Relaxed structures from a DFT study of an adlayer of NH3 on Si-terminated HfSi(210) (axes b < c < a)

They can include metastable forms and reference structures, such as a clean host or a free molecule. Learned potentials proposed many of the starting structures, and made any amorphous part.

A slab (H3Hf24NSi24), relaxed in rev-vdW-DF2 with the first 20 atoms held:
52
Lattice="11.48 0 0 -4.7718 9.3161 0 0 0 22.5" pbc="T T F"
Si 0.788 1.233 6
Si 4.815 4.577 6
Si -1.598 5.891 6
Si 2.429 9.235 6
Hf 9.566 1.217 6.156
Hf 3.223 2.393 6.156
Hf 7.18 5.875 6.156
Hf 0.837 7.051 6.156
Hf 6.514 2.595 6.669
Hf 0.172 3.771 6.669
Hf 4.129 7.253 6.669
Hf -2.214 8.428 6.669
Si 4.923 0.411 6.825
Si 8.95 3.754 6.825
Si 2.537 5.069 6.825
Si 6.564 8.412 6.825
Si 2.329 3.303 8.543
Si 7.395 4.618 8.543
Si -0.057 7.961 8.543
Si 5.009 9.276 8.543
Hf 2.301 9.274 8.746
Hf 0.738 1.109 8.758
Hf 4.687 4.614 8.763
Hf -1.649 5.768 8.762
Hf 4.032 1.339 9.24
Hf 1.643 6.001 9.243
Hf 9.172 2.483 9.253
Si 0.076 3.76 9.348
Hf 6.791 7.143 9.254
Si -2.31 8.416 9.347
Si 6.45 2.528 9.385
Si 4.066 7.19 9.357
Hf 2.238 3.342 11.18
Hf 7.366 4.535 11.19
Hf -0.155 7.995 11.174
Hf 4.986 9.193 11.185
Si -0.143 2.083 11.343
Si 2.557 7.988 11.332
Si 4.949 3.323 11.363
Si -2.538 6.736 11.359
Hf 1.58 0.086 11.618
Hf -0.79 4.755 11.622
Hf 4.355 5.905 11.622
Hf 6.745 1.24 11.747
Si 3.957 1.195 12.039
Si 9.062 2.566 12.049
Si 1.608 5.859 12.065
Si 6.647 7.206 12.072
N 6.699 1.075 14.105
H 6.306 0.171 14.383
H 7.635 1.164 14.511
H 6.103 1.805 14.507

A slab (H6Hf24N2Si24), relaxed in rev-vdW-DF2 with the first 20 atoms held:
56
Lattice="11.48 0 0 -4.7718 9.3161 0 0 0 22.5" pbc="T T F"
Si 0.788 1.233 6
Si 4.815 4.577 6
Si -1.598 5.891 6
Si 2.429 9.235 6
Hf 9.566 1.217 6.156
Hf 3.223 2.393 6.156
Hf 7.18 5.875 6.156
Hf 0.837 7.051 6.156
Hf 6.514 2.595 6.669
Hf 0.172 3.771 6.669
Hf 4.129 7.253 6.669
Hf -2.214 8.428 6.669
Si 4.923 0.411 6.825
Si 8.95 3.754 6.825
Si 2.537 5.069 6.825
Si 6.564 8.412 6.825
Si 2.329 3.303 8.543
Si 7.395 4.618 8.543
Si -0.057 7.961 8.543
Si 5.009 9.276 8.543
Hf 2.303 9.272 8.741
Hf 0.739 1.109 8.767
Hf 4.689 4.612 8.762
Hf -1.647 5.769 8.754
Hf 4.032 1.338 9.244
Hf 1.639 5.999 9.245
Hf 9.176 2.485 9.25
Hf 6.796 7.141 9.257
Si -2.307 8.416 9.348
Si 6.449 2.525 9.379
Si 0.075 3.76 9.373
Si 4.069 7.186 9.352
Hf 2.244 3.341 11.182
Hf 7.369 4.528 11.182
Hf -0.145 7.996 11.17
Hf 4.997 9.189 11.183
Si -2.531 6.729 11.333
Si 2.571 7.99 11.315
Si -0.137 2.083 11.354
Si 4.953 3.321 11.363
Hf 1.587 0.083 11.62
Hf 4.37 5.905 11.616
Hf 6.741 1.232 11.729
Hf -0.784 4.762 11.734
Si 3.959 1.192 12.047
Si 9.051 2.535 12.028
Si 1.644 5.873 12.053
Si 6.66 7.2 12.083
N 6.693 1.037 14.089
N -0.946 4.841 14.097
H 6.225 0.163 14.344
H -1.889 5.146 14.358
H 7.638 1.038 14.482
H 6.161 1.808 14.505
H -0.795 3.911 14.498
H -0.263 5.49 14.497

A slab (H6Hf24N2Si24), relaxed in rev-vdW-DF2 with the first 20 atoms held:
56
Lattice="11.48 0 0 -4.7718 9.3161 0 0 0 22.5" pbc="T T F"
Si 0.788 1.233 6
Si 4.815 4.577 6
Si -1.598 5.891 6
Si 2.429 9.235 6
Hf 9.566 1.217 6.156
Hf 3.223 2.393 6.156
Hf 7.18 5.875 6.156
Hf 0.837 7.051 6.156
Hf 6.514 2.595 6.669
Hf 0.172 3.771 6.669
Hf 4.129 7.253 6.669
Hf -2.214 8.428 6.669
Si 4.923 0.411 6.825
Si 8.95 3.754 6.825
Si 2.537 5.069 6.825
Si 6.564 8.412 6.825
Si 2.329 3.303 8.543
Si 7.395 4.618 8.543
Si -0.057 7.961 8.543
Si 5.009 9.276 8.543
Hf 4.688 4.614 8.745
Hf -1.646 5.768 8.75
Hf 0.738 1.111 8.77
Hf 2.302 9.272 8.758
Hf 4.027 1.343 9.247
Hf 1.643 5.996 9.241
Hf 9.179 2.487 9.251
Hf 6.791 7.139 9.256
Si -2.307 8.419 9.349
Si 6.451 2.528 9.351
Si 0.074 3.759 9.373
Si 4.066 7.184 9.378
Hf 2.237 3.337 11.178
Hf 7.373 4.529 11.176
Hf -0.138 8.003 11.177
Hf 4.99 9.189 11.188
Si 4.946 3.328 11.331
Si -2.522 6.735 11.315
Si -0.147 2.079 11.368
Si 2.578 7.984 11.351
Hf 1.601 0.096 11.623
Hf 6.734 1.241 11.614
Hf -0.801 4.753 11.732
Hf 4.374 5.899 11.729
Si 9.02 2.518 12.046
Si 1.606 5.866 12.028
Si 3.995 1.199 12.077
Si 6.692 7.219 12.059
N -1.015 4.854 14.089
N 4.338 5.73 14.093
H -1.99 5.061 14.322
H 3.987 4.805 14.36
H -0.776 3.954 14.517
H -0.416 5.581 14.489
H 5.271 5.861 14.491
H 3.707 6.432 14.492

A slab (H6Hf24N2Si24), relaxed in rev-vdW-DF2 with the first 20 atoms held:
56
Lattice="11.48 0 0 -4.7718 9.3161 0 0 0 22.5" pbc="T T F"
Si 0.788 1.233 6
Si 4.815 4.577 6
Si -1.598 5.891 6
Si 2.429 9.235 6
Hf 9.566 1.217 6.156
Hf 3.223 2.393 6.156
Hf 7.18 5.875 6.156
Hf 0.837 7.051 6.156
Hf 6.514 2.595 6.669
Hf 0.172 3.771 6.669
Hf 4.129 7.253 6.669
Hf -2.214 8.428 6.669
Si 4.923 0.411 6.825
Si 8.95 3.754 6.825
Si 2.537 5.069 6.825
Si 6.564 8.412 6.825
Si 2.329 3.303 8.543
Si 7.395 4.618 8.543
Si -0.057 7.961 8.543
Si 5.009 9.276 8.543
Hf 0.737 1.112 8.757
Hf 4.688 4.615 8.754
Hf -1.649 5.77 8.757
Hf 2.302 9.274 8.754
Hf 4.032 1.344 9.243
Hf 1.646 6.002 9.243
Hf 9.171 2.483 9.255
Si 0.073 3.762 9.343
Hf 6.785 7.141 9.255
Si -2.313 8.42 9.343
Si 6.45 2.531 9.384
Si 4.064 7.189 9.384
Hf 2.232 3.346 11.171
Hf 7.371 4.54 11.187
Hf -0.153 8.004 11.171
Hf 4.985 9.198 11.187
Si -0.145 2.086 11.342
Si 4.946 3.331 11.342
Si -2.531 6.744 11.342
Si 2.56 7.989 11.342
Hf 1.586 0.096 11.612
Hf -0.8 4.754 11.612
Hf 6.747 1.245 11.734
Hf 4.361 5.903 11.734
Si 3.959 1.206 12.047
Si 1.573 5.864 12.047
Si 9.061 2.568 12.058
Si 6.675 7.227 12.058
N 6.693 1.069 14.1
N 4.306 5.726 14.1
H 6.302 0.158 14.356
H 3.926 4.811 14.355
H 7.629 1.164 14.504
H 6.085 1.788 14.502
H 5.241 5.832 14.505
H 3.689 6.438 14.501

A slab (H6Hf24N2Si24), relaxed in rev-vdW-DF2 with the first 20 atoms held:
56
Lattice="11.48 0 0 -4.7718 9.3161 0 0 0 22.5" pbc="T T F"
Si 0.788 1.233 6
Si 4.815 4.577 6
Si -1.598 5.891 6
Si 2.429 9.235 6
Hf 9.566 1.217 6.156
Hf 3.223 2.393 6.156
Hf 7.18 5.875 6.156
Hf 0.837 7.051 6.156
Hf 6.514 2.595 6.669
Hf 0.172 3.771 6.669
Hf 4.129 7.253 6.669
Hf -2.214 8.428 6.669
Si 4.923 0.411 6.825
Si 8.95 3.754 6.825
Si 2.537 5.069 6.825
Si 6.564 8.412 6.825
Si 2.329 3.303 8.543
Si 7.395 4.618 8.543
Si -0.057 7.961 8.543
Si 5.009 9.276 8.543
Hf 0.737 1.112 8.757
Hf 4.688 4.615 8.754
Hf -1.649 5.77 8.757
Hf 2.302 9.274 8.754
Hf 4.032 1.344 9.243
Hf 1.646 6.002 9.243
Hf 9.171 2.483 9.255
Si 0.073 3.762 9.343
Hf 6.785 7.141 9.255
Si -2.313 8.42 9.343
Si 6.45 2.531 9.384
Si 4.064 7.189 9.384
Hf 2.232 3.346 11.171
Hf 7.371 4.54 11.187
Hf -0.153 8.004 11.171
Hf 4.985 9.198 11.187
Si -0.145 2.086 11.342
Si 4.946 3.332 11.343
Si -2.53 6.744 11.342
Si 2.56 7.99 11.344
Hf 1.586 0.096 11.612
Hf -0.8 4.754 11.612
Hf 6.747 1.245 11.734
Hf 4.361 5.903 11.734
Si 3.959 1.206 12.047
Si 1.573 5.864 12.046
Si 9.061 2.569 12.059
Si 6.675 7.227 12.059
N 6.695 1.079 14.1
N 4.304 5.733 14.1
H 6.235 0.203 14.368
H 3.892 4.833 14.361
H 7.638 1.104 14.496
H 6.151 1.848 14.501
H 5.242 5.809 14.504
H 3.714 6.469 14.498

A slab (H9Hf24N3Si24), relaxed in rev-vdW-DF2 with the first 20 atoms held:
60
Lattice="11.48 0 0 -4.7718 9.3161 0 0 0 22.5" pbc="T T F"
Si 0.788 1.233 6
Si 4.815 4.577 6
Si -1.598 5.891 6
Si 2.429 9.235 6
Hf 9.566 1.217 6.156
Hf 3.223 2.393 6.156
Hf 7.18 5.875 6.156
Hf 0.837 7.051 6.156
Hf 6.514 2.595 6.669
Hf 0.172 3.771 6.669
Hf 4.129 7.253 6.669
Hf -2.214 8.428 6.669
Si 4.923 0.411 6.825
Si 8.95 3.754 6.825
Si 2.537 5.069 6.825
Si 6.564 8.412 6.825
Si 2.329 3.303 8.543
Si 7.395 4.618 8.543
Si -0.057 7.961 8.543
Si 5.009 9.276 8.543
Hf 0.739 1.112 8.748
Hf 4.69 4.615 8.749
Hf -1.648 5.77 8.765
Hf 2.304 9.272 8.753
Hf 4.028 1.342 9.245
Hf 1.645 6.001 9.246
Hf 9.176 2.481 9.258
Si 0.075 3.762 9.344
Hf 6.788 7.143 9.253
Si 6.452 2.528 9.377
Si 4.062 7.186 9.377
Si -2.314 8.419 9.367
Hf 2.241 3.348 11.168
Hf 7.381 4.535 11.186
Hf -0.149 8.004 11.175
Hf 4.986 9.191 11.179
Si -0.139 2.08 11.309
Si 4.96 3.334 11.327
Si 2.563 7.987 11.341
Si -2.525 6.745 11.354
Hf -0.795 4.751 11.615
Hf 1.59 0.105 11.72
Hf 6.76 1.245 11.721
Hf 4.355 5.897 11.72
Si 3.994 1.222 12.038
Si 6.662 7.195 12.036
Si 9.076 2.562 12.07
Si 1.573 5.862 12.056
N 1.361 0.242 14.08
N 6.72 1.065 14.091
N 4.298 5.681 14.087
H 6.343 0.146 14.342
H 0.421 0.596 14.283
H 3.918 4.756 14.311
H 2.054 0.88 14.481
H 7.66 1.171 14.484
H 6.105 1.778 14.493
H 5.235 5.774 14.489
H 3.678 6.381 14.503
H -3.317 8.635 14.512

A slab (H9Hf24N3Si24), relaxed in rev-vdW-DF2 with the first 20 atoms held:
60
Lattice="11.48 0 0 -4.7718 9.3161 0 0 0 22.5" pbc="T T F"
Si 0.788 1.233 6
Si 4.815 4.577 6
Si -1.598 5.891 6
Si 2.429 9.235 6
Hf 9.566 1.217 6.156
Hf 3.223 2.393 6.156
Hf 7.18 5.875 6.156
Hf 0.837 7.051 6.156
Hf 6.514 2.595 6.669
Hf 0.172 3.771 6.669
Hf 4.129 7.253 6.669
Hf -2.214 8.428 6.669
Si 4.923 0.411 6.825
Si 8.95 3.754 6.825
Si 2.537 5.069 6.825
Si 6.564 8.412 6.825
Si 2.329 3.303 8.543
Si 7.395 4.618 8.543
Si -0.057 7.961 8.543
Si 5.009 9.276 8.543
Hf -1.647 5.77 8.748
Hf 2.304 9.273 8.748
Hf 0.739 1.112 8.765
Hf 4.69 4.614 8.752
Hf 4.031 1.343 9.247
Hf 1.642 5.999 9.245
Hf 9.174 2.484 9.253
Hf 6.79 7.138 9.258
Si -2.31 8.419 9.344
Si 6.449 2.527 9.377
Si 0.072 3.761 9.367
Si 4.067 7.186 9.377
Hf 2.237 3.345 11.175
Hf 7.372 4.532 11.179
Hf -0.144 8.005 11.168
Hf 4.995 9.192 11.186
Si 4.95 3.327 11.338
Si -2.524 6.737 11.313
Si 2.575 7.99 11.324
Si -0.139 2.086 11.354
Hf 1.591 0.092 11.616
Hf 6.742 1.236 11.721
Hf -0.795 4.761 11.72
Hf 4.375 5.901 11.721
Si 9.048 2.536 12.036
Si 1.608 5.878 12.039
Si 3.96 1.203 12.057
Si 6.691 7.219 12.07
N 6.7 0.972 14.083
N -1.007 4.874 14.081
N 4.343 5.681 14.089
H 6.361 0.025 14.277
H 4.067 4.72 14.31
H -1.973 5.133 14.305
H 7.635 1.088 14.484
H 6.054 1.631 14.526
H -0.815 3.963 14.506
H -0.371 5.573 14.474
H 5.265 5.874 14.491
H 3.65 6.309 14.506

A slab (H12Hf24N4Si24), relaxed in rev-vdW-DF2 with the first 20 atoms held:
64
Lattice="11.48 0 0 -4.7718 9.3161 0 0 0 22.5" pbc="T T F"
Si 0.788 1.233 6
Si 4.815 4.577 6
Si -1.598 5.891 6
Si 2.429 9.235 6
Hf 9.566 1.217 6.156
Hf 3.223 2.393 6.156
Hf 7.18 5.875 6.156
Hf 0.837 7.051 6.156
Hf 6.514 2.595 6.669
Hf 0.172 3.771 6.669
Hf 4.129 7.253 6.669
Hf -2.214 8.428 6.669
Si 4.923 0.411 6.825
Si 8.95 3.754 6.825
Si 2.537 5.069 6.825
Si 6.564 8.412 6.825
Si 2.329 3.303 8.543
Si 7.395 4.618 8.543
Si -0.057 7.961 8.543
Si 5.009 9.276 8.543
Hf 4.691 4.614 8.747
Hf 2.305 9.271 8.747
Hf 0.74 1.113 8.756
Hf -1.646 5.77 8.756
Hf 4.026 1.34 9.248
Hf 1.641 5.998 9.248
Hf 9.178 2.482 9.257
Hf 6.792 7.14 9.257
Si 6.451 2.524 9.372
Si 0.074 3.761 9.367
Si 4.065 7.182 9.372
Si -2.312 8.419 9.367
Hf 2.244 3.348 11.173
Hf 7.382 4.527 11.179
Hf -0.142 8.006 11.173
Hf 4.996 9.185 11.178
Si -0.135 2.082 11.323
Si 4.962 3.33 11.323
Si -2.521 6.74 11.322
Si 2.576 7.988 11.323
Hf 1.594 0.102 11.717
Hf 6.752 1.236 11.711
Hf -0.792 4.76 11.717
Hf 4.367 5.894 11.711
Si 3.993 1.22 12.047
Si 9.062 2.529 12.048
Si 1.608 5.878 12.047
Si 6.677 7.187 12.049
N 1.339 0.262 14.08
N 6.72 0.983 14.079
N -1.05 4.917 14.08
N 4.336 5.642 14.079
H -1.972 5.331 14.248
H 6.395 0.032 14.279
H 0.392 0.614 14.253
H 4.013 4.691 14.28
H 2.025 0.908 14.478
H 7.656 1.119 14.472
H 6.065 1.639 14.511
H -1.034 3.992 14.519
H -0.326 5.513 14.492
H 5.271 5.781 14.472
H 3.679 6.298 14.511
H -3.35 8.662 14.529

A slab (H15Hf24N5Si24), relaxed in rev-vdW-DF2 with the first 20 atoms held:
68
Lattice="11.48 0 0 -4.7718 9.3161 0 0 0 22.5" pbc="T T F"
Si 0.788 1.233 6
Si 4.815 4.577 6
Si -1.598 5.891 6
Si 2.429 9.235 6
Hf 9.566 1.217 6.156
Hf 3.223 2.393 6.156
Hf 7.18 5.875 6.156
Hf 0.837 7.051 6.156
Hf 6.514 2.595 6.669
Hf 0.172 3.771 6.669
Hf 4.129 7.253 6.669
Hf -2.214 8.428 6.669
Si 4.923 0.411 6.825
Si 8.95 3.754 6.825
Si 2.537 5.069 6.825
Si 6.564 8.412 6.825
Si 2.329 3.303 8.543
Si 7.395 4.618 8.543
Si -0.057 7.961 8.543
Si 5.009 9.276 8.543
Hf 0.742 1.108 8.749
Hf 4.694 4.616 8.742
Hf 2.303 9.275 8.742
Hf -1.651 5.767 8.762
Hf 1.637 5.996 9.24
Hf 4.032 1.343 9.252
Hf 9.181 2.479 9.253
Hf 6.796 7.142 9.254
Si 6.459 2.531 9.378
Si 0.073 3.76 9.362
Si 4.064 7.18 9.358
Si -2.311 8.419 9.364
Hf 2.248 3.35 11.171
Hf -0.15 8.002 11.172
Hf 4.995 9.185 11.156
Si -0.121 2.072 11.302
Si 4.953 3.329 11.318
Hf 7.381 4.509 11.293
Si -2.523 6.733 11.349
Si 2.57 7.984 11.288
Hf 1.599 0.099 11.717
Hf 6.751 1.22 11.7
Hf -0.787 4.742 11.706
Hf 4.353 5.91 11.687
Si 9.095 2.472 12.038
Si 1.601 5.879 12.022
Si 6.656 7.226 12.027
Si 3.996 1.218 12.052
N 7.231 4.465 13.761
H 6.295 4.12 13.991
N 1.315 0.319 14.074
N 6.73 0.837 14.066
N -0.817 4.813 14.102
H 7.337 5.414 14.138
N 4.185 5.961 14.085
H 1.685 9.166 14.14
H 0.358 0.652 14.228
H 7.925 3.827 14.167
H 3.393 6.587 14.265
H 0.131 5.057 14.407
H -1.457 5.534 14.444
H 1.981 0.997 14.456
H 7.655 0.965 14.488
H -1.086 3.906 14.497
H 3.932 5.044 14.468
H 6.028 1.385 14.573
H 5.015 6.328 14.561
H -3.351 8.738 14.554

A slab (H15Hf24N5Si24), relaxed in rev-vdW-DF2 with the first 20 atoms held:
68
Lattice="11.48 0 0 -4.7718 9.3161 0 0 0 22.5" pbc="T T F"
Si 0.788 1.233 6
Si 4.815 4.577 6
Si -1.598 5.891 6
Si 2.429 9.235 6
Hf 9.566 1.217 6.156
Hf 3.223 2.393 6.156
Hf 7.18 5.875 6.156
Hf 0.837 7.051 6.156
Hf 6.514 2.595 6.669
Hf 0.172 3.771 6.669
Hf 4.129 7.253 6.669
Hf -2.214 8.428 6.669
Si 4.923 0.411 6.825
Si 8.95 3.754 6.825
Si 2.537 5.069 6.825
Si 6.564 8.412 6.825
Si 2.329 3.303 8.543
Si 7.395 4.618 8.543
Si -0.057 7.961 8.543
Si 5.009 9.276 8.543
Hf 0.741 1.109 8.75
Hf 4.689 4.618 8.742
Hf -1.643 5.771 8.75
Hf 2.3 9.27 8.754
Hf 4.025 1.343 9.245
Hf 9.174 2.481 9.246
Hf 1.644 5.999 9.247
Hf 6.797 7.144 9.26
Si 6.449 2.524 9.367
Si 0.071 3.759 9.354
Si 4.064 7.184 9.369
Si -2.302 8.421 9.373
Hf 2.242 3.345 11.152
Hf 7.384 4.528 11.177
Hf 4.986 9.179 11.177
Si -0.143 2.078 11.289
Si 4.962 3.345 11.3
Si -2.527 6.732 11.32
Hf -0.156 8.014 11.286
Si 2.569 7.986 11.344
Hf 1.578 0.109 11.706
Hf 6.741 1.246 11.701
Hf -0.787 4.738 11.693
Hf 4.37 5.899 11.71
Si 3.965 1.279 12.037
Si 9.057 2.523 12.024
Si 1.627 5.835 12.027
Si 6.677 7.191 12.056
N -0.278 7.923 13.757
H -1.107 7.367 13.989
N 1.244 0.33 14.068
H 0.281 0.678 14.138
N 6.782 1.183 14.098
N -0.868 4.585 14.09
N 4.378 5.551 14.069
H 0.553 7.452 14.135
H 4.068 4.587 14.229
H -0.388 8.86 14.161
H -0.823 3.577 14.275
H 6.963 0.235 14.441
H 7.555 1.785 14.402
H 5.321 5.677 14.447
H 1.882 1.013 14.487
H 5.9 1.522 14.494
H -1.767 4.914 14.459
H 3.726 6.177 14.55
H -0.093 5.048 14.576
H -3.486 8.761 14.582

A slab (H15Hf24N5Si24), relaxed in rev-vdW-DF2 with the first 20 atoms held:
68
Lattice="11.48 0 0 -4.7718 9.3161 0 0 0 22.5" pbc="T T F"
Si 0.788 1.233 6
Si 4.815 4.577 6
Si -1.598 5.891 6
Si 2.429 9.235 6
Hf 9.566 1.217 6.156
Hf 3.223 2.393 6.156
Hf 7.18 5.875 6.156
Hf 0.837 7.051 6.156
Hf 6.514 2.595 6.669
Hf 0.172 3.771 6.669
Hf 4.129 7.253 6.669
Hf -2.214 8.428 6.669
Si 4.923 0.411 6.825
Si 8.95 3.754 6.825
Si 2.537 5.069 6.825
Si 6.564 8.412 6.825
Si 2.329 3.303 8.543
Si 7.395 4.618 8.543
Si -0.057 7.961 8.543
Si 5.009 9.276 8.543
Hf 0.742 1.108 8.75
Hf 4.694 4.616 8.742
Hf 2.303 9.275 8.742
Hf -1.652 5.768 8.761
Hf 1.637 5.996 9.24
Hf 4.032 1.343 9.252
Hf 9.181 2.479 9.253
Hf 6.796 7.142 9.254
Si 6.459 2.532 9.378
Si 0.073 3.759 9.362
Si 4.063 7.181 9.358
Si -2.311 8.419 9.365
Hf 2.248 3.35 11.17
Hf -0.15 8.002 11.172
Hf 4.994 9.186 11.156
Si -0.121 2.073 11.302
Si 4.953 3.329 11.318
Hf 7.381 4.509 11.293
Si -2.523 6.734 11.348
Si 2.57 7.984 11.288
Hf 1.599 0.099 11.718
Hf 6.751 1.22 11.7
Hf -0.787 4.743 11.705
Hf 4.353 5.91 11.687
Si 9.095 2.473 12.037
Si 1.601 5.879 12.023
Si 6.655 7.227 12.028
Si 3.996 1.218 12.052
N 7.23 4.464 13.762
H 6.294 4.115 13.99
N 1.307 0.335 14.072
N 6.731 0.835 14.065
N -0.825 4.821 14.099
H 7.331 5.415 14.138
N 4.186 5.954 14.085
H 1.686 9.164 14.136
H 0.347 0.666 14.217
H 7.926 3.829 14.168
H 3.388 6.572 14.268
H 1.969 1.019 14.449
H 0.115 5.086 14.41
H -1.484 5.531 14.432
H 7.657 0.961 14.486
H -1.081 3.911 14.498
H 3.941 5.034 14.466
H 6.031 1.381 14.574
H 5.014 6.326 14.562
H -3.359 8.759 14.562

A slab (H15Hf24N5Si24), relaxed in rev-vdW-DF2 with the first 20 atoms held:
68
Lattice="11.48 0 0 -4.7718 9.3161 0 0 0 22.5" pbc="T T F"
Si 0.788 1.233 6
Si 4.815 4.577 6
Si -1.598 5.891 6
Si 2.429 9.235 6
Hf 9.566 1.217 6.156
Hf 3.223 2.393 6.156
Hf 7.18 5.875 6.156
Hf 0.837 7.051 6.156
Hf 6.514 2.595 6.669
Hf 0.172 3.771 6.669
Hf 4.129 7.253 6.669
Hf -2.214 8.428 6.669
Si 4.923 0.411 6.825
Si 8.95 3.754 6.825
Si 2.537 5.069 6.825
Si 6.564 8.412 6.825
Si 2.329 3.303 8.543
Si 7.395 4.618 8.543
Si -0.057 7.961 8.543
Si 5.009 9.276 8.543
Hf 0.742 1.108 8.749
Hf 4.694 4.616 8.742
Hf 2.303 9.275 8.742
Hf -1.652 5.767 8.762
Hf 1.637 5.996 9.24
Hf 4.032 1.343 9.252
Hf 9.181 2.479 9.253
Hf 6.796 7.142 9.254
Si 6.459 2.531 9.378
Si 0.073 3.76 9.362
Si 4.064 7.18 9.358
Si -2.311 8.419 9.365
Hf 2.248 3.35 11.171
Hf -0.15 8.002 11.172
Hf 4.994 9.185 11.156
Si -0.121 2.072 11.301
Si 4.953 3.329 11.318
Hf 7.381 4.509 11.292
Si -2.523 6.734 11.348
Si 2.569 7.984 11.288
Hf 1.599 0.099 11.717
Hf 6.751 1.22 11.7
Hf -0.787 4.743 11.706
Hf 4.353 5.91 11.687
Si 9.095 2.472 12.038
Si 1.601 5.879 12.023
Si 6.656 7.227 12.027
Si 3.996 1.218 12.052
N 7.231 4.464 13.76
H 6.295 4.117 13.99
N 1.31 0.328 14.072
N 6.73 0.835 14.065
N -0.821 4.82 14.101
H 7.335 5.414 14.138
N 4.185 5.954 14.085
H 1.685 9.164 14.138
H 0.348 0.649 14.223
H 7.926 3.828 14.166
H 3.393 6.58 14.267
H 0.122 5.078 14.407
H -1.472 5.534 14.439
H 1.967 1.017 14.45
H 7.655 0.962 14.488
H -1.08 3.911 14.499
H 3.93 5.036 14.464
H 6.029 1.381 14.574
H 5.015 6.318 14.564
H -3.346 8.752 14.56

A slab (H18Hf24N6Si24), relaxed in rev-vdW-DF2 with the first 20 atoms held:
72
Lattice="11.48 0 0 -4.7718 9.3161 0 0 0 22.5" pbc="T T F"
Si 0.788 1.233 6
Si 4.815 4.577 6
Si -1.598 5.891 6
Si 2.429 9.235 6
Hf 9.566 1.217 6.156
Hf 3.223 2.393 6.156
Hf 7.18 5.875 6.156
Hf 0.837 7.051 6.156
Hf 6.514 2.595 6.669
Hf 0.172 3.771 6.669
Hf 4.129 7.253 6.669
Hf -2.214 8.428 6.669
Si 4.923 0.411 6.825
Si 8.95 3.754 6.825
Si 2.537 5.069 6.825
Si 6.564 8.412 6.825
Si 2.329 3.303 8.543
Si 7.395 4.618 8.543
Si -0.057 7.961 8.543
Si 5.009 9.276 8.543
Hf 4.687 4.622 8.737
Hf -1.641 5.767 8.745
Hf 2.301 9.273 8.748
Hf 0.736 1.106 8.755
Hf 4.02 1.341 9.238
Hf 9.177 2.483 9.244
Hf 1.65 6.001 9.25
Hf 6.8 7.141 9.258
Si 6.447 2.522 9.354
Si 0.072 3.759 9.352
Si 4.072 7.191 9.374
Si -2.303 8.42 9.367
Hf 2.233 3.341 11.151
Hf 7.381 4.529 11.155
Si -0.148 2.074 11.313
Si 4.956 3.339 11.266
Si -2.515 6.724 11.301
Hf -0.157 8.017 11.285
Si 2.558 7.981 11.325
Hf 4.985 9.162 11.289
Hf 1.581 0.094 11.694
Hf 6.726 1.258 11.681
Hf -0.783 4.739 11.694
Hf 4.369 5.882 11.698
Si 3.958 1.278 12.016
Si 9.036 2.558 12.006
Si 1.63 5.832 12.031
Si 6.709 7.139 12.05
N -0.243 7.941 13.754
N 4.777 9.083 13.763
H 3.845 8.683 13.918
H -1.083 7.422 14.027
N 1.411 0.358 14.079
N 6.619 1.5 14.093
H 4.094 4.451 14.108
N -0.937 4.669 14.091
N 4.375 5.438 14.056
H 0.586 7.448 14.11
H -0.3 8.888 14.145
H 9.578 0.705 14.18
H 0.595 0.96 14.23
H 5.472 8.463 14.194
H 5.701 1.933 14.257
H -0.982 3.667 14.311
H 2.235 0.856 14.433
H 7.359 2.159 14.364
H -1.819 5.079 14.417
H 5.31 5.545 14.463
H -0.145 5.089 14.588
H 3.692 5.977 14.596
H -3.5 8.801 14.598
H 6.684 0.67 14.691

A slab (H18Hf24N6Si24), relaxed in rev-vdW-DF2 with the first 20 atoms held:
72
Lattice="11.48 0 0 -4.7718 9.3161 0 0 0 22.5" pbc="T T F"
Si 0.788 1.233 6
Si 4.815 4.577 6
Si -1.598 5.891 6
Si 2.429 9.235 6
Hf 9.566 1.217 6.156
Hf 3.223 2.393 6.156
Hf 7.18 5.875 6.156
Hf 0.837 7.051 6.156
Hf 6.514 2.595 6.669
Hf 0.172 3.771 6.669
Hf 4.129 7.253 6.669
Hf -2.214 8.428 6.669
Si 4.923 0.411 6.825
Si 8.95 3.754 6.825
Si 2.537 5.069 6.825
Si 6.564 8.412 6.825
Si 2.329 3.303 8.543
Si 7.395 4.618 8.543
Si -0.057 7.961 8.543
Si 5.009 9.276 8.543
Hf 0.744 1.105 8.743
Hf 4.691 4.62 8.738
Hf 2.298 9.273 8.748
Hf -1.648 5.767 8.755
Hf 4.03 1.346 9.25
Hf 9.176 2.478 9.243
Hf 1.64 5.996 9.239
Hf 6.8 7.146 9.257
Si 6.456 2.531 9.371
Si 0.07 3.759 9.351
Si 4.061 7.183 9.356
Si -2.301 8.423 9.37
Hf 2.246 3.346 11.15
Hf 4.984 9.18 11.154
Si -0.131 2.071 11.266
Si 4.954 3.343 11.299
Hf 7.381 4.508 11.29
Si -2.536 6.727 11.328
Hf -0.165 8.01 11.284
Si 2.562 7.98 11.311
Hf 1.582 0.109 11.705
Hf 6.739 1.227 11.689
Hf -0.787 4.724 11.686
Hf 4.357 5.913 11.686
Si 3.972 1.275 12.047
Si 9.088 2.467 12.016
Si 1.616 5.838 12.007
Si 6.654 7.232 12.034
N 7.267 4.479 13.758
N -0.345 7.892 13.76
H -1.212 7.368 13.92
H 6.356 4.097 14.029
N 1.221 0.387 14.059
H 0.257 0.739 14.113
N 6.852 0.947 14.075
H 8.003 3.88 14.148
N -0.667 4.503 14.097
H 7.35 5.438 14.116
N 4.209 5.835 14.084
H 0.436 7.37 14.176
H -0.442 8.819 14.19
H 2.113 9.25 14.229
H -0.864 3.508 14.265
H 3.378 6.394 14.309
H 7.728 1.345 14.432
H 0.301 4.71 14.37
H 4.017 4.881 14.406
H 1.858 1.081 14.464
H 6.051 1.33 14.589
H 5.02 6.22 14.579
H -3.514 8.834 14.599
H -1.3 5.05 14.69
